Relaxed surfaces of AgSr2Cd2V3O12 (I41/acd)

Miller indices refer to the conventional cell with roughly a = 13.0 Å, c = 12.9 Å. A slab's termination, or an adsorbate's site, needn't be the most stable one. Unless it was free, the lattice is the bulk crystal's, which may come from another functional.

A (001) slab (8 Ag, 16 Cd, 96 O, 16 Sr and 24 V atoms), relaxed in r2SCAN with the first 84 atoms held:
160
Lattice="13.0368 0 0 0 13.0368 0 0 0 30.437" pbc="T T F"
V 0 3.259 11.974
Ag 6.518 3.259 11.974
Ag 0 9.778 11.974
V 6.518 9.778 11.974
O 3.931 2.646 12.448
O 9.106 3.873 12.448
O 2.587 9.164 12.448
O 10.45 10.391 12.448
O 2.105 0.494 12.897
O 10.932 6.024 12.897
O 4.414 7.012 12.897
O 8.623 12.543 12.897
O 12.301 2.09 13.003
O 0.736 4.429 13.003
O 7.255 8.608 13.003
O 5.782 10.947 13.003
Cd 0 0 13.596
Cd 6.518 0 13.596
V 3.259 1.577 13.596
Sr 9.778 1.695 13.596
Sr 3.259 4.823 13.596
V 9.778 4.941 13.596
Cd 0 6.518 13.596
Cd 6.518 6.518 13.596
V 3.259 8.096 13.596
Sr 9.778 8.214 13.596
Sr 3.259 11.341 13.596
V 9.778 11.46 13.596
O 7.255 2.09 14.189
O 5.782 4.429 14.189
O 12.301 8.608 14.189
O 0.736 10.947 14.189
O 4.414 0.494 14.296
O 8.623 6.024 14.296
O 2.105 7.012 14.296
O 10.932 12.543 14.296
O 2.587 2.646 14.745
O 10.45 3.873 14.745
O 3.931 9.164 14.745
O 9.106 10.391 14.745
Ag 0 3.259 15.219
V 6.518 3.259 15.219
V 0 9.778 15.219
Ag 6.518 9.778 15.219
O 0.614 0.672 15.692
O 12.423 5.846 15.692
O 5.905 7.19 15.692
O 7.132 12.365 15.692
O 9.284 1.154 16.141
O 3.753 5.364 16.141
O 10.272 7.673 16.141
O 2.765 11.882 16.141
O 5.349 2.523 16.248
O 7.688 3.995 16.248
O 1.17 9.041 16.248
O 11.867 10.514 16.248
V 1.682 0 16.841
Sr 4.955 0 16.841
V 8.2 0 16.841
Sr 11.473 0 16.841
Cd 3.259 3.259 16.841
Cd 9.778 3.259 16.841
Sr 1.564 6.518 16.841
V 4.836 6.518 16.841
Sr 8.082 6.518 16.841
V 11.355 6.518 16.841
Cd 3.259 9.778 16.841
Cd 9.778 9.778 16.841
O 11.867 2.523 17.434
O 1.17 3.995 17.434
O 7.688 9.041 17.434
O 5.349 10.514 17.434
O 2.765 1.154 17.54
O 10.272 5.364 17.54
O 3.753 7.673 17.54
O 9.284 11.882 17.54
O 7.132 0.672 17.989
O 5.905 5.846 17.989
O 12.423 7.19 17.989
O 0.614 12.365 17.989
V 0 3.259 18.463
Ag 6.518 3.259 18.463
Ag 0 9.778 18.463
V 6.518 9.778 18.463
O 5.941 2.03 8.063
O 7.095 4.489 8.063
Ag 0 3.259 8.944
Ag 6.518 9.778 8.864
V 6.518 3.259 8.961
O 7.385 7.679 9.057
O 5.651 11.876 9.057
O 12.346 0.95 9.215
O 0.691 5.568 9.215
O 2.8 7.599 9.518
O 10.237 11.957 9.518
O 3.625 0.929 9.582
O 9.412 5.589 9.582
O 7.797 2.482 10.033
O 5.239 4.036 10.033
Sr 7.905 0.055 10.18
Sr 5.132 6.463 10.18
V 8.387 6.857 10.151
V 4.65 12.698 10.151
V 11.303 0.099 10.263
Cd 3.401 3.049 10.343
Cd 9.636 3.47 10.343
V 1.734 6.42 10.263
Sr 1.469 0.201 10.422
Sr 11.568 6.318 10.422
Cd 3.296 9.486 10.398
Cd 9.741 10.069 10.398
O 9.649 7.96 10.795
O 3.388 11.595 10.795
O 1.235 2.591 10.948
O 11.802 3.928 10.948
O 5.374 8.986 10.947
O 7.663 10.57 10.947
O 10.225 1.194 10.995
O 2.812 5.324 10.995
O 5.693 0.269 11.343
O 7.344 6.249 11.343
O 0.634 7.195 11.368
O 12.403 12.36 11.368
O 8.917 2.72 18.944
O 4.12 3.799 18.944
O 10.223 9.032 18.937
O 2.813 10.523 18.937
O 10.84 0.502 19.402
O 2.197 6.017 19.402
O 0.66 2.049 19.464
O 12.377 4.47 19.464
O 8.48 6.651 19.512
O 5.716 8.663 19.463
O 7.321 10.892 19.463
O 4.557 12.904 19.512
Cd 6.444 6.701 20.046
Cd 6.593 12.854 20.046
V 9.6 1.511 20.065
Sr 3.002 1.84 20.106
Sr 10.035 4.678 20.106
V 3.436 5.007 20.065
Cd -0.001 6.547 20.093
V 9.668 7.899 20.112
V 3.369 11.657 20.112
Cd 0.001 13.008 20.093
Sr 3.28 8.444 20.335
Sr 9.757 11.112 20.335
O 0.813 8.499 20.384
O 12.223 11.057 20.384
O 10.908 6.853 20.691
O 2.129 12.702 20.691
O 8.474 0.387 20.787
O 4.563 6.132 20.787
O 10.249 2.484 21.221
O 2.788 4.034 21.221
O 8.989 8.838 21.263
O 4.048 10.717 21.263
V 0 9.778 21.43
O 11.846 9.168 22.358
O 1.191 10.387 22.358

A (110) slab (8 Ag, 16 Cd, 96 O, 16 Sr and 24 V atoms), relaxed in r2SCAN with the first 88 atoms held:
160
Lattice="11.2732 0 0 -3.803 10.6124 0 0 0 33.8368" pbc="T T F"
Cd 1.868 2.653 12.309
Cd 7.504 2.653 12.309
O 2.331 4.89 12.268
O -0.497 5.722 12.268
Cd -0.034 7.959 12.309
Cd 5.603 7.959 12.309
O 1.404 0.416 12.35
O 0.429 10.197 12.35
O 8.677 4.391 13.218
O 4.43 6.222 13.218
O 5.529 3.319 13.266
O 7.578 7.294 13.266
Sr 10.369 0.637 13.415
O -0.038 3.139 13.448
O 1.871 7.474 13.448
Sr 2.738 9.976 13.415
V -0.929 4.622 13.499
V 2.763 5.991 13.499
O 8.033 1.425 14.147
O 5.074 9.187 14.147
O 2.991 2.587 14.307
O -1.158 8.026 14.307
Ag 2.818 0 14.614
V 4.686 2.653 14.614
Ag 6.553 5.306 14.614
V -2.852 7.959 14.614
O 5.195 1.036 14.92
O -3.362 9.577 14.92
O -0.567 5.223 15.081
O 2.401 5.39 15.081
V 8.477 1.969 15.729
V 4.63 8.644 15.729
O 10.173 1.63 15.779
Sr 0.963 3.29 15.813
Sr 0.87 7.323 15.813
O 2.934 8.983 15.779
O 8.132 3.616 16.009
O 5.028 3.671 15.961
O 8.079 6.941 15.961
O 4.975 6.996 16.009
Cd 0 0 16.918
Cd 5.637 0 16.918
O 1.95 1.191 16.877
Cd -1.901 5.306 16.918
Cd 3.735 5.306 16.918
O -0.116 9.422 16.877
O 7.587 1.191 16.96
O 5.52 9.422 16.96
O 2.495 3.616 17.828
O -0.661 6.996 17.828
O -0.609 3.671 17.875
O 2.442 6.941 17.875
Sr 6.6 3.29 18.024
Sr 6.507 7.323 18.024
O 4.537 1.63 18.057
V 2.84 1.969 18.108
V -1.006 8.644 18.108
O -2.703 8.983 18.057
O 5.069 5.223 18.756
O 8.038 5.39 18.756
O 10.832 1.036 18.917
O 2.275 9.577 18.917
Ag 8.455 0 19.223
V -0.951 2.653 19.223
Ag 0.917 5.306 19.223
V 2.784 7.959 19.223
O 8.628 2.587 19.529
O 4.479 8.026 19.529
O 2.396 1.425 19.69
O -0.563 9.187 19.69
V 4.708 4.622 20.338
V 8.399 5.991 20.338
Sr 4.732 0.637 20.422
O 5.599 3.139 20.389
O 7.508 7.474 20.389
Sr -2.899 9.976 20.422
O -0.108 3.319 20.571
O 3.04 4.391 20.618
O -1.207 6.222 20.618
O 1.941 7.294 20.571
O 7.041 0.416 21.486
Cd 1.868 2.653 21.528
Cd 7.504 2.653 21.528
Cd -0.034 7.959 21.528
Cd 5.603 7.959 21.528
O 6.066 10.197 21.486
O 7.967 4.89 21.569
O 5.14 5.722 21.569
O 6.94 2.759 7.676
O 6.291 5.586 8.026
Cd -0.443 5.225 8.227
O 1.349 4.273 8.253
O 6.034 8.353 8.392
Ag 6.691 0.896 8.558
O 10.002 1.45 8.698
V 6.235 3.868 8.689
O -1.719 6.697 8.714
Sr 2.39 2.254 8.868
O 4.6 3.571 8.893
Sr -0.743 8.734 8.891
O 3.288 9.461 8.869
V 5.614 6.872 8.97
O 3.848 6.772 9.279
Cd 5.516 10.21 9.442
O 4.361 0.192 9.513
O -2.376 10.523 9.553
O 9.653 3.968 9.828
V 2.948 8.202 9.938
V 10.186 2.407 10.109
Ag 1.539 5.084 10.22
O 1.303 7.861 10.16
O 6.85 3.91 10.3
O 0.582 2.487 10.52
O 6.186 6.663 10.553
Sr 8.631 5.954 10.86
V 4.612 0.731 11.104
O -1.858 8.472 11.14
V -2.772 9.94 11.082
O 3.688 2.201 11.174
O 6.773 9.645 11.241
Sr 4.664 4.499 11.321
O 6.271 0.998 11.378
O 9.278 1.659 11.392
O 3.681 8.649 11.393
O 3.641 1.659 22.445
O -1.956 8.649 22.444
O 0.634 0.998 22.459
Sr -0.973 4.499 22.516
O 1.137 9.645 22.595
V 10.249 0.731 22.733
O 9.324 2.201 22.662
O 3.779 8.472 22.697
V 2.865 9.94 22.754
Sr 2.994 5.954 22.977
O 6.218 2.487 23.317
O 0.55 6.663 23.284
O 1.214 3.91 23.536
Ag 7.176 5.084 23.617
V 4.55 2.407 23.728
O 6.94 7.861 23.677
V -2.689 8.202 23.898
O 4.016 3.968 24.009
O 9.997 0.192 24.323
O 3.261 10.523 24.284
Cd -0.12 10.21 24.395
O -1.789 6.772 24.558
O -1.036 3.571 24.944
V -0.023 6.872 24.867
Sr 4.893 8.734 24.945
Sr 8.027 2.254 24.969
O -2.349 9.461 24.967
O 4.365 1.45 25.139
V 0.598 3.868 25.148
O 3.917 6.697 25.123
Ag 1.054 0.896 25.279
O 0.397 8.353 25.445
O 6.986 4.273 25.584
Cd 5.193 5.225 25.61
O 0.655 5.586 25.81
O 1.303 2.759 26.16

A (101) slab (8 Ag, 16 Cd, 96 O, 16 Sr and 24 V atoms), relaxed in r2SCAN with the first 112 atoms held:
160
Lattice="11.2732 0 0 -3.7351 10.6365 0 0 0 36.255" pbc="T T F"
O 0.768 0.871 11.993
O -1.905 8.734 12.138
O 1.124 9.754 12.089
O 3.817 2.041 12.16
O 9.454 2.113 12.202
O 3.662 8.487 12.203
V 10.344 0.658 12.262
Ag -0.951 4.668 12.299
Sr 2.772 6.025 12.345
V 2.818 9.987 12.299
O 1.426 3.886 13.043
O 6.404 2.845 13.13
O 0.463 6.838 13.068
O 6.809 7.91 13.109
Sr 2.831 0.072 13.448
V 4.708 2.72 13.448
Sr 6.6 5.39 13.448
V -2.797 8.038 13.448
O 9.999 0.079 13.829
O 4.264 4.362 13.767
O 8.909 6.423 13.788
O 6.895 0.01 13.854
Sr 8.468 1.988 14.552
V 0.917 3.345 14.598
V 0.895 7.355 14.635
Ag 4.686 8.663 14.598
O 4.362 1.655 14.736
O -0.778 3.644 14.694
O 2.562 6.997 14.695
O 1.259 1.669 14.808
O -2.435 9.11 14.759
O 0.534 9.026 14.904
O 7.466 4.113 15.601
O 5.71 6.504 15.649
Cd 5.603 0.024 15.748
Cd 11.239 0.024 15.748
Cd 3.735 5.342 15.748
Cd 9.372 5.342 15.748
O 1.76 4.181 15.847
O 0.004 6.572 15.895
O 6.937 1.658 16.592
O 9.905 1.575 16.737
O 6.211 9.015 16.687
O 4.908 3.687 16.8
O 8.248 7.041 16.802
O 3.108 9.029 16.759
Ag 2.784 2.021 16.898
V 6.575 3.329 16.861
V 6.553 7.34 16.898
Sr -0.997 8.696 16.944
O 4.31 0.038 17.642
O -1.438 4.262 17.707
O 3.206 6.322 17.729
O -2.529 10.605 17.666
V 10.267 2.646 18.047
Sr 0.87 5.295 18.047
V 2.763 7.965 18.047
Sr 4.639 10.613 18.047
O 0.661 2.774 18.387
O 7.007 3.847 18.428
O 1.066 7.839 18.366
O 6.044 6.798 18.452
V 4.652 0.698 19.197
Sr 4.698 4.66 19.151
Ag 8.421 6.016 19.197
V -2.874 10.026 19.234
O 3.809 2.198 19.292
O -1.984 8.572 19.294
O 3.653 8.643 19.335
O 6.346 0.93 19.407
O 9.376 1.95 19.357
O 6.703 9.814 19.502
O 2.362 4.9 20.199
O -0.475 5.765 20.247
Cd 1.834 2.695 20.347
Cd 7.47 2.695 20.347
Cd -0.034 8.013 20.347
Cd 5.603 8.013 20.347
O 0.408 10.262 20.446
O 1.305 0.49 20.494
O 4.503 6.213 21.191
O 5.565 3.44 21.336
O 8.594 4.46 21.286
O -0.141 3.193 21.401
O 7.553 7.384 21.358
O 1.916 7.455 21.399
Sr 10.242 0.731 21.543
V -0.985 4.693 21.496
V 2.806 6.001 21.459
Ag 2.784 10.011 21.496
O 5.161 9.229 22.241
O 7.933 1.543 22.265
O 3.006 2.616 22.306
O -1.134 8.187 22.327
Sr 2.797 0.096 22.646
V 4.674 2.744 22.646
Sr 6.566 5.414 22.646
V -2.83 8.062 22.646
O 5.106 1.128 22.986
O 2.461 5.422 23.027
O -3.274 9.704 22.965
O -0.643 5.352 23.051
Sr 0.929 7.331 23.749
V 8.365 2.061 23.833
Ag 0.883 3.369 23.796
V 4.652 8.687 23.796
O 10.033 1.703 23.893
O 8.098 6.997 23.934
O 2.957 8.986 23.891
O 5.035 3.815 23.956
O 4.994 7.011 24.006
O 8.004 3.732 24.101
Ag 6.65 5.293 8.245
O 4.587 5.39 8.481
O 8.682 5.193 8.58
V 4.552 4.712 10.025
O 5.664 3.45 10.09
V 8.732 5.906 10.114
O 7.606 7.156 10.162
O -0.883 6.406 10.397
O 2.9 4.3 10.461
O 7.049 0.441 11.141
Cd 7.448 2.585 11.098
Cd 5.767 8.076 11.11
O 6.067 10.205 11.117
O 4.984 5.94 11.228
Cd 1.869 2.593 11.264
O 8.218 4.712 11.332
Cd -0.041 8.127 11.261
Cd -1.888 5.375 24.826
Cd 3.672 5.469 24.849
Cd 11.202 0.063 24.939
O -0.151 9.383 24.917
Cd 1.782 10.605 24.918
O 1.851 1.489 24.993
O 5.494 9.59 24.979
O 7.422 1.276 25.064
O 2.298 6.857 25.921
O 4.532 1.756 25.999
O -0.744 3.837 26.005
O -0.801 6.908 26.027
Sr 6.406 3.242 26.051
V 2.867 2.223 26.188
O 2.748 3.954 26.219
V -1.077 8.629 26.186
O -2.7 9.189 26.162
O 2.295 9.653 26.948
Sr 4.59 10.532 26.981
O 10.571 1.034 27.057
V 10.071 2.743 27.275
V 2.716 7.943 27.263
Sr 0.85 5.311 27.372
O 8.369 2.645 27.453
O 4.351 8.091 27.566
O -0.655 9.152 27.734
O 2.481 1.661 27.752
Ag 4.559 0.277 28.111
Sr -2.642 10.521 28.204
O 1.906 7.225 28.529
O -0.433 3.396 28.589

A (100) slab (8 Ag, 16 Cd, 96 O, 16 Sr and 24 V atoms), relaxed in r2SCAN with the first 68 atoms held:
160
Lattice="12.978 0 0 0 13.0368 0 0 0 28.9927" pbc="T T F"
V 6.489 1.577 12.129
Sr 0 1.695 12.129
Cd 3.245 3.259 12.129
Cd 9.734 3.259 12.129
Sr 6.489 4.823 12.129
V 0 4.941 12.129
V 6.489 8.096 12.129
Sr 0 8.214 12.129
Cd 3.245 9.778 12.129
Cd 9.734 9.778 12.129
Sr 6.489 11.341 12.129
V 0 11.46 12.129
O 2.545 1.154 12.623
O 9.034 5.364 12.623
O 10.433 7.673 12.623
O 3.944 11.882 12.623
O 5.341 2.646 12.801
O 11.83 3.873 12.801
O 7.637 9.164 12.801
O 1.148 10.391 12.801
O 7.189 0.494 13.283
O 0.7 6.024 13.283
O 5.789 7.012 13.283
O 12.278 12.543 13.283
V 3.245 0 13.706
V 9.734 6.518 13.706
Sr 9.734 0 13.824
Sr 3.245 6.518 13.824
O 9.141 2.523 14.218
O 2.652 3.995 14.218
O 3.837 9.041 14.218
O 10.326 10.514 14.218
O 0.593 2.09 14.652
O 7.082 4.429 14.652
O 12.385 8.608 14.652
O 5.896 10.947 14.652
O 4.393 0.672 14.774
O 10.882 5.846 14.774
O 8.585 7.19 14.774
O 2.096 12.365 14.774
Cd 0 0 15.388
Cd 6.489 0 15.388
V 1.622 3.259 15.388
Ag 4.867 3.259 15.388
V 8.111 3.259 15.388
Ag 11.356 3.259 15.388
Cd 0 6.518 15.388
Cd 6.489 6.518 15.388
Ag 1.622 9.778 15.388
V 4.867 9.778 15.388
Ag 8.111 9.778 15.388
V 11.356 9.778 15.388
O 10.882 0.672 16.002
O 4.393 5.846 16.002
O 2.096 7.19 16.002
O 8.585 12.365 16.002
O 7.082 2.09 16.124
O 0.593 4.429 16.124
O 5.896 8.608 16.124
O 12.385 10.947 16.124
O 2.652 2.523 16.558
O 9.141 3.995 16.558
O 10.326 9.041 16.558
O 3.837 10.514 16.558
Sr 3.245 0 16.952
Sr 9.734 6.518 16.952
V 9.734 0 17.07
V 3.245 6.518 17.07
O 10.41 2.944 7.644
O 3.921 3.574 7.644
O 2.568 9.463 7.644
O 9.057 10.092 7.644
O 5.633 1.523 8.233
O 12.122 4.995 8.233
O 7.345 8.042 8.233
O 0.856 11.513 8.233
V 4.863 2.961 8.807
V 11.352 3.557 8.807
V 8.115 9.48 8.807
V 1.626 10.076 8.807
Cd 12.743 0.172 8.91
Cd 6.254 6.347 8.91
Cd 0.235 6.69 8.91
Cd 6.724 12.865 8.91
Ag 8.164 3.03 9.031
Ag 1.675 3.488 9.031
Ag 4.814 9.549 9.031
Ag 11.303 10.007 9.031
O 12.569 2.291 9.34
O 6.08 4.227 9.34
O 0.409 8.809 9.34
O 6.898 10.746 9.34
O 8.595 0.75 9.52
O 2.106 5.768 9.52
O 4.383 7.269 9.52
O 10.872 12.287 9.52
O 3.728 2.452 10.07
O 10.217 4.067 10.07
O 9.251 8.97 10.07
O 2.761 10.585 10.07
Sr 3.245 0 10.46
V 9.734 0 10.522
V 3.245 6.518 10.522
Sr 9.734 6.518 10.46
O 5.803 0.462 10.983
O 12.292 6.056 10.983
O 7.175 6.981 10.983
O 0.686 12.575 10.983
O 7.64 2.652 11.49
O 1.151 3.866 11.49
O 5.338 9.171 11.49
O 11.827 10.384 11.49
O 10.481 1.149 11.602
O 3.992 5.37 11.602
O 2.497 7.667 11.602
O 8.986 11.888 11.602
O 0.61 0.639 17.536
O 7.099 5.879 17.536
O 12.368 7.157 17.536
O 5.879 12.398 17.536
O 11.708 2.776 17.977
O 5.219 3.742 17.977
O 1.27 9.295 17.977
O 7.759 10.261 17.977
O 9.089 1.168 18.204
O 2.6 5.351 18.204
O 3.889 7.686 18.204
O 10.378 11.869 18.204
Cd 3.079 3.151 18.602
Cd 9.568 3.367 18.602
Cd 9.899 9.669 18.602
Cd 3.41 9.886 18.602
Sr 6.381 1.527 18.669
V 12.854 1.725 18.687
V 6.365 4.793 18.687
Sr 12.87 4.991 18.669
Sr 6.597 8.046 18.669
V 0.124 8.244 18.687
V 6.613 11.312 18.687
Sr 0.108 11.51 18.669
O 3.95 1.241 19.046
O 10.439 5.277 19.046
O 9.028 7.76 19.046
O 2.539 11.796 19.046
O 0.99 2.866 19.345
O 7.479 3.652 19.345
O 11.988 9.385 19.345
O 5.499 10.17 19.345
O 12.029 0.698 19.783
O 5.54 5.821 19.783
O 0.949 7.216 19.783
O 7.438 12.339 19.783
V 3.245 0 20.219
Sr 9.734 0 20.221
Sr 3.245 6.518 20.221
V 9.734 6.518 20.219
O 2.026 0.583 21.123
O 8.515 5.935 21.123
O 10.952 7.101 21.123
O 4.463 12.454 21.123
